Relaxed point defects in Y7Ca3Ge6 (P312)

Each is one defect in a periodic cell, named by the atoms that it adds and removes. Nearby atoms may have rearranged, and its site needn't be the most stable one. Unless it was free, the lattice is the bulk crystal's, which may come from another functional.

One Ca vacancy (Ca8Ge18Y21, net moment 4.7 μB), relaxed in r2SCAN:
47
Lattice="8.5508 0 -6.4932 -4.2754 7.4052 -6.4932 4.2754 7.4052 6.4932" pbc="T T T"
Y 5.456 9.374 -8.226
Ge 6.925 2.86 -8.097
Y 5.346 5.467 -8.145
Ge 6.842 12.064 -8.082
Ge -0.989 7.369 -8.044
Y 2.093 7.427 -8.038
Ca 4.275 2.468 -6.493
Y 0.017 4.927 -6.493
Y 8.534 4.927 -6.493
Ca 0 9.874 -6.247
Ge 1.626 2.86 -4.889
Ge 5.939 4.567 -4.889
Ge 1.043 7.298 -4.904
Y 6.458 7.427 -4.948
Ge 9.539 7.369 -4.942
Ge 5.887 10.27 -4.942
Ge 1.709 12.064 -4.904
Y 7.479 12.909 -4.948
Y 7.408 1.896 -4.842
Y 3.205 5.467 -4.842
Y -1.98 7.443 -4.76
Y 3.095 9.374 -4.76
Ca 8.551 9.874 -3.329
Ca 4.275 2.468 -3.164
Ca 0 4.87 -3.247
Ca 8.493 4.97 -3.247
Ca 4.333 12.375 -3.247
Y 1.98 7.443 -1.733
Y 10.612 7.447 -1.652
Y 5.419 9.301 -1.652
Y 1.114 12.804 -1.733
Ge 6.939 2.865 -1.551
Ge 2.6 4.577 -1.551
Ge -1.043 7.298 -1.589
Ge 7.565 7.383 -1.604
Ge 2.752 10.258 -1.589
Ge 6.887 11.972 -1.604
Y 1.11 1.879 -1.545
Y 5.348 5.504 -1.545
Ca 0 9.874 -0.246
Y 8.551 4.956 0
Y 3.165 9.284 1.545
Ge 1.524 2.853 1.589
Ge 9.536 7.383 1.604
Ge 1.675 11.982 1.551
Y 3.161 5.399 1.733
Y 6.489 7.447 1.652

One Y vacancy (Ca9Ge18Y20, net moment 5.3 μB), relaxed in r2SCAN:
47
Lattice="8.5508 0 -6.4932 -4.2754 7.4052 -6.4932 4.2754 7.4052 6.4932" pbc="T T T"
Y 5.374 9.349 -8.22
Ge 6.893 2.748 -8.117
Ge -0.99 7.379 -8.076
Y 2.105 7.407 -8.143
Ge 6.876 11.981 -8.133
Y 5.474 5.388 -7.936
Ca 0.065 9.836 -6.493
Y 0 4.937 -6.436
Y 7.404 2.047 -5.05
Y 6.621 7.375 -5.05
Ge 1.613 2.865 -4.854
Ge 5.827 4.595 -4.87
Ge 0.988 7.37 -4.854
Ge 9.617 7.467 -4.87
Ge 5.896 10.263 -4.91
Ge 1.665 11.978 -4.91
Y 3.142 5.482 -4.766
Y -2.043 7.385 -4.766
Y 3.189 9.284 -4.843
Y 7.467 12.93 -4.843
Ca 8.551 4.937 -3.518
Ca 4.275 2.451 -3.247
Ca 0.015 9.882 -3.247
Ca 8.536 9.882 -3.247
Ca 4.275 12.342 -3.247
Ca 0 4.937 -2.975
Y 5.409 5.482 -1.727
Y 10.594 7.385 -1.727
Ge 6.938 2.865 -1.639
Ge 2.724 4.595 -1.623
Ge 7.563 7.37 -1.639
Ge -1.066 7.467 -1.623
Y 5.362 9.284 -1.65
Ge 2.655 10.263 -1.583
Ge 6.886 11.978 -1.583
Y 1.084 12.93 -1.65
Y 1.147 2.047 -1.443
Y 1.929 7.375 -1.443
Y 8.551 4.937 -0.057
Ca 8.485 9.836 0
Ca 0 9.949 0
Y 3.077 5.388 1.443
Ge 1.658 2.748 1.623
Y 6.446 7.407 1.65
Ge 9.541 7.379 1.583
Ge 1.675 11.981 1.639
Y 3.177 9.349 1.727

One Ge vacancy (Ca9Ge17Y21), relaxed in r2SCAN:
47
Lattice="8.5508 0 -6.4932 -4.2754 7.4052 -6.4932 4.2754 7.4052 6.4932" pbc="T T T"
Ge 6.902 2.899 -8.105
Y 5.325 5.579 -8.1
Ge -0.958 7.373 -8.09
Y 2.144 7.417 -8.108
Y 5.351 9.237 -8.093
Ge 6.849 11.948 -8.083
Ca 4.281 2.478 -6.484
Y 8.521 4.854 -6.533
Ge 1.63 2.899 -4.907
Ge 5.984 4.545 -4.886
Y 3.221 5.561 -4.895
Y -2.158 7.413 -4.884
Ge 0.943 7.374 -4.901
Y 6.319 7.41 -4.872
Y 3.205 9.24 -4.894
Ge 5.93 10.292 -4.902
Ge 1.67 11.949 -4.904
Y 7.491 1.829 -4.813
Y 7.502 12.964 -4.845
Ca -0.005 4.945 -3.251
Ca 4.268 2.471 -3.242
Ca 8.566 4.937 -3.237
Ca -0.014 9.873 -3.247
Ca 8.542 9.913 -3.208
Ca 4.274 12.338 -3.25
Y 2.155 7.413 -1.778
Y 1.063 1.824 -1.634
Ge 6.919 2.903 -1.6
Ge 2.57 4.544 -1.585
Y 5.324 5.564 -1.64
Ge 7.627 7.38 -1.645
Y 5.34 9.241 -1.632
Ge 2.629 10.299 -1.594
Ge 6.859 11.945 -1.585
Y 1.041 12.972 -1.643
Ge -0.907 7.367 -1.493
Y 10.714 7.421 -1.474
Ca 4.271 2.463 -0.005
Y 8.543 4.931 -0.005
Ca 0.012 9.908 -0.018
Y 4.263 12.351 -0.011
Ge 1.646 2.917 1.597
Y 3.256 5.543 1.6
Y 6.404 7.417 1.616
Ge 9.503 7.373 1.595
Y 3.259 9.267 1.613
Ge 1.7 11.918 1.601
